Relaxed surfaces of Al2CdO4 (Fd-3m)

Miller indices refer to the conventional cell with roughly a = 8.4 Å. A slab's termination, or an adsorbate's site, needn't be the most stable one. Unless it was free, the lattice is the bulk crystal's, which may come from another functional.

A (100) slab (24 Al, 12 Cd and 48 O atoms), relaxed in r2SCAN:
84
Lattice="8.376 0 0 0 8.376 0 0 0 26.944" pbc="T T F"
Cd 3.141 5.235 7.473
O 1.757 3.851 7.822
O 4.525 6.619 7.822
O 2.368 0.201 8.059
O 3.914 1.893 8.059
O 6.484 4.462 8.064
O 8.174 6.008 8.064
Al 4.225 0.085 8.316
Al 2.057 2.009 8.316
Al 8.292 4.15 8.319
Al 6.366 6.32 8.319
O 0.133 2.223 8.444
O 6.149 8.247 8.444
Cd 5.274 3.101 9.042
Cd 1.008 7.369 9.042
O 1.977 2.364 10.169
O 0.274 4.066 10.171
O 6.008 6.404 10.171
O 4.305 8.106 10.169
Al 6.313 0.035 10.258
Al 8.345 2.059 10.258
O 8.236 0.131 10.489
O 6.422 1.963 10.489
Al 2.109 4.197 10.519
O 4.021 4.362 10.476
O 2.261 6.108 10.476
Al 4.173 6.273 10.519
Cd 3.141 1.047 11.343
Cd 7.329 5.235 11.331
O 6.447 0.171 12.208
O 8.211 1.923 12.208
O 2.278 4.368 12.339
O 4.004 6.102 12.339
Al 6.287 2.103 12.384
Al 8.371 8.367 12.384
Al 4.219 4.174 12.459
Al 2.063 6.296 12.459
O 4.361 2.272 12.575
O 6.129 4.04 12.613
O 0.153 6.43 12.613
O 1.921 8.198 12.575
Cd 0.969 3.141 13.472
Cd 5.313 7.329 13.472
O 6.129 2.242 14.331
O 0.153 8.228 14.331
O 4.361 4.01 14.369
O 1.921 6.46 14.369
Al 4.219 2.108 14.485
Al 2.063 8.362 14.485
O 4.004 0.18 14.605
O 2.278 1.914 14.605
Al 6.287 4.179 14.56
Al 8.371 6.291 14.56
O 8.211 4.359 14.736
O 6.447 6.111 14.736
Cd 7.329 1.047 15.613
Cd 3.141 5.235 15.601
Al 4.173 0.009 16.426
Al 2.109 2.085 16.426
O 2.261 0.174 16.468
O 4.021 1.92 16.468
O 6.422 4.319 16.455
O 8.236 6.151 16.455
Al 8.345 4.223 16.686
Al 6.313 6.247 16.686
O 0.274 2.216 16.773
O 1.977 3.918 16.775
O 4.305 6.552 16.775
O 6.008 8.254 16.773
Cd 5.274 3.181 17.902
Cd 1.008 7.289 17.902
O 0.133 4.059 18.5
O 6.149 6.411 18.5
Al 8.292 2.132 18.625
Al 2.057 4.273 18.628
Al 4.225 6.197 18.628
Al 6.366 8.338 18.625
O 8.174 0.274 18.88
O 6.484 1.82 18.88
O 3.914 4.389 18.885
O 2.368 6.081 18.885
O 1.757 2.431 19.122
O 4.525 8.039 19.122
Cd 3.141 1.047 19.471

A (100) slab (12 Al, 6 Cd and 24 O atoms), relaxed in r2SCAN with the first 14 atoms held:
42
Lattice="5.9227 0 0 0 5.9227 0 0 0 26.066" pbc="T T F"
Cd 1.481 2.961 11.378
O 4.442 1.242 12.256
O 4.442 4.681 12.256
Al 0 0 12.425
Al 2.961 0 12.425
O 1.481 1.242 12.594
O 1.481 4.681 12.594
Cd 4.442 2.961 13.472
O 0.239 0 14.35
O 2.722 0 14.35
Al 1.481 1.481 14.519
Al 1.481 4.442 14.519
O 0.239 2.961 14.688
O 2.722 2.961 14.688
Cd 4.442 0 7.043
O 1.481 1.804 8.06
O 1.481 4.118 8.06
O 4.442 1.74 8.297
O 4.442 4.183 8.297
Al 0.068 2.961 8.386
Al 2.894 2.961 8.386
Cd 1.481 0 9.129
O 3.233 2.961 10.185
O 5.651 2.961 10.185
Al 4.442 1.45 10.374
Al 4.442 4.473 10.374
O 3.189 0 10.453
O 5.695 0 10.453
Cd 4.442 0 15.577
O 1.481 1.681 16.447
O 1.481 4.242 16.447
Al 0.041 2.961 16.645
Al 2.92 2.961 16.645
O 4.442 1.75 16.684
O 4.442 4.173 16.684
Cd 1.481 0 17.888
Al 4.442 1.501 18.52
O 3.216 2.961 18.537
O 5.668 2.961 18.537
Al 4.442 4.422 18.52
O 3.345 0 18.81
O 5.539 0 18.81

A (311) slab (20 Al, 10 Cd and 40 O atoms), relaxed in r2SCAN with the first 26 atoms held:
70
Lattice="5.9227 0 0 -2.9614 9.8218 0 0 0 27.0073" pbc="T T F"
O -1.481 5.516 11.182
O -0.239 0.821 11.284
O 3.2 0.821 11.284
Al 4.442 2.232 11.762
O -0.239 3.644 12.241
O 3.2 3.644 12.241
O 1.481 8.771 12.343
O -1.481 8.627 12.649
Cd 1.481 6.697 12.709
Al 0 0 13.025
Al 2.961 0 13.025
Al -1.481 4.911 13.025
Cd 1.481 3.125 13.341
O 4.442 1.195 13.402
O 1.481 1.051 13.707
O -0.239 6.178 13.809
O 3.2 6.178 13.809
Al -1.481 7.59 14.288
O -0.239 9.001 14.766
O 3.2 9.001 14.766
O 4.442 4.306 14.868
Cd 4.442 2.232 15.235
O 1.481 4.162 15.174
Al 1.481 0.446 15.551
Al 0 5.357 15.551
Al 2.961 5.357 15.551
O 0.079 3.666 7.085
Cd -1.389 5.59 7.4
O -1.491 7.704 7.432
O 1.45 7.687 7.621
Al -0.068 8.72 8.094
Al 2.992 8.687 8.087
O 1.443 0.101 8.229
Cd 5.01 2.138 8.17
Al 1.203 4.279 8.263
O 4.458 0.171 8.534
O 2.703 5.19 8.565
O 0.118 5.509 8.976
Al 1.459 6.765 9.299
O 1.385 3.372 9.806
O 2.7 8.09 9.8
O 0.257 8.167 9.82
O 4.428 3.241 10.037
Cd 1.509 1.199 10.07
Al 2.999 4.416 10.518
Al -0.036 4.488 10.603
Al 1.482 9.399 10.573
O 1.595 5.626 10.853
Cd -1.477 7.571 10.875
O -1.458 6.564 15.948
Cd 1.529 8.584 15.996
O 0.342 1.822 16.108
O 1.477 6.409 16.144
O 2.752 1.641 16.282
Al 1.455 3.053 16.836
O 2.739 4.422 17.28
O 0.243 4.509 17.326
O -1.692 9.641 17.316
Al 2.96 0.937 17.949
Al 1.553 5.771 17.911
O 0.819 9.144 17.948
Cd -1.171 7.61 17.998
Cd 4.458 3.82 18.389
Al 0.19 0.813 18.498
O 4.523 1.722 18.491
O 1.572 2.033 18.524
O 2.876 6.79 18.554
O 0.53 6.76 19.045
Al 1.802 8.104 19.093
O 2.855 9.355 19.665

A (110) slab (32 Al, 16 Cd and 64 O atoms), relaxed in r2SCAN:
112
Lattice="8.376 0 0 0 11.8455 0 0 0 26.2255" pbc="T T F"
O 5.651 5.676 6.828
O 2.725 6.169 6.828
O 0.264 4.442 7.508
O 8.112 7.404 7.508
Al 2.038 4.846 7.571
Al 6.338 7 7.571
O 0.475 1.562 7.733
O 7.901 10.283 7.733
Al 0 0 8.361
Al 8.135 2.989 8.441
Cd 5.039 4.417 8.405
Cd 3.337 7.428 8.405
Al 0.241 8.857 8.441
O 2.85 3.603 8.474
Al 0 5.923 8.471
O 5.526 8.243 8.474
Cd 2.614 1.516 8.8
Cd 5.762 10.33 8.8
O 6.457 2.787 8.922
O 1.919 9.058 8.922
O 1.549 5.775 9.265
O 6.827 6.07 9.265
O 6.938 0.244 9.367
O 1.438 11.601 9.367
O 0.553 3.374 10.032
O 7.823 8.471 10.032
Al 6.015 1.552 10.196
Al 2.361 10.293 10.196
O 4.212 1.449 10.349
Al 2.241 4.37 10.316
Al 6.135 7.475 10.316
O 4.164 10.396 10.349
O 4.15 4.488 10.529
O 4.226 7.358 10.529
Cd 1.05 1.483 11.403
Cd 7.375 4.451 11.358
Cd 1.001 7.395 11.358
Cd 7.326 10.363 11.403
O 6.095 2.723 11.649
O 2.281 9.122 11.649
O 6.038 0.229 11.707
O 2.239 5.66 11.742
O 6.137 6.186 11.742
O 2.338 11.617 11.707
Al 4.188 0 11.754
Al 4.222 3.01 11.793
O 2.391 3.146 11.76
Al 4.188 5.923 11.759
O 5.985 8.699 11.76
Al 4.154 8.836 11.793
O 4.341 1.516 12.978
O 4.035 10.33 12.978
Al 6.286 1.473 13.078
Al 2.098 4.449 13.147
O 4.052 4.476 13.056
O 4.324 7.37 13.056
Al 6.278 7.396 13.147
Al 2.09 10.372 13.078
O 8.24 1.447 13.17
O 0.153 4.407 13.247
O 8.223 7.439 13.247
O 0.136 10.399 13.17
Al 0.034 2.913 14.432
Al 8.343 8.933 14.432
Al 0 0 14.467
O 6.427 0.263 14.483
O 6.579 2.777 14.466
O 1.85 5.694 14.519
Al 0 5.923 14.472
O 6.526 6.152 14.519
O 1.797 9.069 14.466
O 1.949 11.583 14.483
O 1.907 3.199 14.576
O 6.469 8.646 14.576
Cd 5.238 4.44 14.822
Cd 3.138 7.406 14.822
Cd 3.187 1.472 14.868
Cd 5.189 10.374 14.868
O 8.338 1.435 15.696
O 0.038 10.41 15.696
Al 6.429 1.553 15.91
O 0.024 4.473 15.876
O 8.352 7.372 15.876
Al 1.947 10.293 15.91
Al 1.827 4.37 16.03
Al 6.549 7.475 16.03
O 4.741 2.548 16.194
O 3.635 9.297 16.194
O 2.75 5.679 16.858
O 5.626 6.167 16.858
O 5.737 0.148 16.961
O 2.639 11.698 16.961
O 2.269 3.135 17.303
O 6.107 8.71 17.303
Cd 6.802 4.407 17.426
Cd 1.574 7.438 17.426
Al 4.188 0 17.755
Cd 0.851 1.506 17.82
O 7.038 2.32 17.751
Al 3.947 2.934 17.784
Al 4.429 8.912 17.784
O 1.338 9.525 17.751
Cd 7.525 10.34 17.82
Al 4.188 5.923 17.864
O 4.663 4.361 18.492
O 3.713 7.485 18.492
Al 6.226 1.077 18.655
O 4.452 1.481 18.718
O 3.924 10.364 18.718
Al 2.15 10.768 18.655
O 1.463 0.247 19.398
O 6.913 11.599 19.398

A (331) slab (24 Al, 12 Cd and 48 O atoms), relaxed in r2SCAN with the first 31 atoms held:
84
Lattice="5.9227 0 0 2.9614 12.9083 0 0 0 25.8784" pbc="T T F"
O 4.442 5.205 11.002
Cd 4.442 12.569 11.033
O 1.481 4.876 11.08
O 2.722 11.385 11.312
O 6.162 11.385 11.312
Al 1.481 3.057 11.754
Al 2.961 9.511 11.754
Al 5.923 9.511 11.754
O 3.2 7.638 12.195
O 5.684 7.638 12.195
O 1.481 1.238 12.428
O 4.442 0.909 12.506
Cd 1.481 6.454 12.474
Al 7.403 11.889 12.715
O 7.403 9.961 12.924
Cd 4.442 4.416 12.955
O 4.442 9.632 13.001
O 2.722 3.232 13.234
O 6.162 3.232 13.234
Al 2.961 1.359 13.675
Al 5.923 1.359 13.675
Al 4.442 7.813 13.675
O 6.162 12.393 14.117
O 8.645 12.393 14.117
O 4.442 5.994 14.35
O 1.481 5.665 14.427
Cd 4.442 11.21 14.396
Al 1.481 3.737 14.636
O 1.481 1.808 14.845
O 4.442 1.479 14.923
Cd 7.403 9.172 14.876
Cd 4.442 3.029 7.289
O 4.442 7.959 7.294
O 2.825 1.74 7.545
O 6.059 1.74 7.545
Al 4.442 6.589 8.282
Al 2.973 0.186 8.387
Al 5.911 0.186 8.387
O 4.442 4.784 8.44
Cd 4.442 9.831 8.366
O 2.851 11.34 8.463
O 6.033 11.34 8.463
O 1.481 4.41 8.552
Al 1.481 2.538 8.711
Cd 7.403 7.904 8.927
O 1.481 0.644 9.21
O 4.442 0.274 9.377
O 3.121 6.671 9.504
O 5.763 6.671 9.504
Al 2.888 4.79 9.818
Al 5.996 4.79 9.818
Al 7.403 11.216 9.822
O 2.714 2.953 10.188
O 6.17 2.953 10.188
O 7.403 9.397 10.403
O 4.442 9.076 10.517
Cd 4.442 1.963 10.758
Al 4.442 7.173 10.9
O 3.201 7.982 15.117
O 5.683 7.982 15.117
Al 7.403 12.641 15.511
Al 3.032 6.121 15.622
Al 5.852 6.121 15.622
O 2.816 4.222 15.943
O 6.068 4.222 15.943
O 7.403 10.837 16.075
O 4.442 10.599 16.456
Al 4.442 8.409 16.682
O 4.442 6.539 16.815
Cd 4.442 2.935 16.855
O 1.481 6.188 16.928
O 6.069 12.713 16.968
O 8.738 12.713 16.968
Cd 1.481 1.33 17.144
Al 1.481 4.393 17.171
Al 2.833 10.807 17.321
Al 6.051 10.807 17.321
O 3.083 9.067 17.734
O 5.801 9.067 17.734
Al 4.442 0.129 18.166
O 1.481 3.119 18.245
Cd 7.403 7.864 18.266
O 4.442 1.754 18.576
O 7.403 11.279 18.583

A (311) slab (40 Al, 20 Cd and 80 O atoms), relaxed in r2SCAN:
140
Lattice="10.2585 0 0 3.4195 11.3412 0 0 0 27.0073" pbc="T T F"
Al 5.021 6.817 7.27
O 3.693 7.807 7.284
O 5.078 1.77 7.541
O 5.359 5.198 7.739
O 6.604 7.357 7.666
O 8.182 10.099 7.696
Cd 7.199 2.361 7.875
O 11.363 7.205 7.954
O 9.199 1.595 8.055
O 10.193 4.443 8.071
Cd 9.246 8.19 8.056
O 12.157 10.148 8.164
Al 12.639 8.434 8.261
Al 5.157 0.27 8.465
Cd 4.152 3.425 8.486
Al 10.443 2.733 8.573
Al 11.438 5.588 8.614
Cd 6.336 9.414 8.601
Al 10.099 0.037 8.661
O 1.253 1.329 8.666
Al 6.869 5.803 8.697
O 7.564 4.133 9.179
O 2.478 4.526 9.192
O 4.442 10.09 9.246
O 6.743 0.706 9.262
O 8.469 6.509 9.309
Al 11.098 10.615 9.72
Al 9.231 4.872 9.84
O 9.988 9.255 9.791
O 2.695 8.284 10.031
O 4.502 0.17 10.176
O 10.286 3.308 10.29
O 10.87 5.667 10.343
Cd 2.42 0.797 10.414
O 6.156 5.96 10.362
O 12.728 11.096 10.381
O 5.145 3.067 10.473
Cd 4.066 6.526 10.515
O 7.116 8.734 10.611
Al 6.67 4.124 10.946
Al 5.877 1.294 10.989
Al 1.678 4.195 11.012
Al 3.703 9.674 10.958
Al 7.704 6.992 11.095
Al 8.692 9.687 11.108
Cd 11.195 7.664 11.202
Cd 9.26 1.708 11.303
O 8.242 5.151 11.396
O 10.014 10.98 11.498
O 7.309 2.423 11.579
O 2.493 2.592 11.655
O 3.25 5.011 11.776
O 4.522 8.186 11.841
O 5.131 10.661 11.837
O 9.194 7.942 11.861
Al 4.176 3.357 12.186
Al 6.102 9.034 12.31
O 5.869 4.149 12.634
O 5.143 1.785 12.655
O 11.36 4.314 12.817
O 7.029 7.428 12.829
O 7.782 9.777 12.806
O 13.171 9.864 12.763
O 10.355 1.463 13.059
O 12.154 7.206 13.125
Cd 9.392 4.949 13.184
Cd 11.214 10.533 13.201
Al 6.752 2.617 13.404
Al 1.623 2.599 13.481
Al 2.565 5.413 13.504
Al 3.506 8.227 13.527
Al 4.274 11.083 13.504
Al 8.636 8.209 13.603
Cd 4.174 0.292 13.807
Cd 5.995 5.877 13.824
O 3.233 3.619 13.883
O 5.033 9.363 13.948
O 2.216 0.962 14.244
O 7.605 1.049 14.201
O 8.358 3.397 14.179
O 4.027 6.512 14.191
O 9.518 6.676 14.373
O 10.245 9.04 14.352
Al 9.285 1.791 14.697
Al 11.212 7.468 14.821
O 6.193 2.884 15.146
O 10.257 0.165 15.17
O 10.866 2.64 15.167
O 1.879 5.815 15.231
O 2.637 8.233 15.352
O 8.079 8.403 15.428
O 8.793 11.187 15.509
O 7.146 5.675 15.611
Cd 6.128 9.118 15.704
Cd 4.193 3.162 15.806
Al 6.696 1.139 15.899
Al 7.684 3.833 15.912
Al 1.426 1.152 16.049
Al 3.451 6.631 15.996
Al 9.511 9.532 16.018
Al 8.717 6.702 16.061
O 8.272 2.091 16.396
Cd 11.322 4.3 16.492
O 10.242 7.759 16.535
O 9.231 4.866 16.646
Cd 12.968 10.029 16.594
O 6.08 11.071 16.626
O 4.517 5.159 16.664
O 5.102 7.518 16.717
O 10.886 10.656 16.831
O 2.435 2.542 16.976
O 5.4 1.571 17.216
Al 6.157 5.954 17.167
Al 4.289 0.21 17.288
O 6.919 4.317 17.699
O 8.645 10.12 17.746
O 0.687 0.735 17.761
O 2.651 6.3 17.815
O 7.824 6.693 17.828
Al 8.518 5.023 18.31
O 3.876 9.497 18.341
Al 5.289 10.789 18.346
Cd 9.052 1.412 18.406
Al 3.95 5.238 18.393
Al 4.945 8.092 18.434
Cd 11.235 7.4 18.521
Al 10.231 10.556 18.542
Al 2.748 2.392 18.746
O 3.231 0.677 18.843
O 5.194 6.383 18.936
Cd 6.142 2.636 18.951
O 6.189 9.231 18.953
O 4.024 3.62 19.053
Cd 8.189 8.464 19.133
O 7.206 0.726 19.311
O 8.784 3.468 19.341
O 10.028 5.628 19.268
O 10.31 9.056 19.466
O 1.437 3.019 19.723
Al 10.366 4.008 19.737
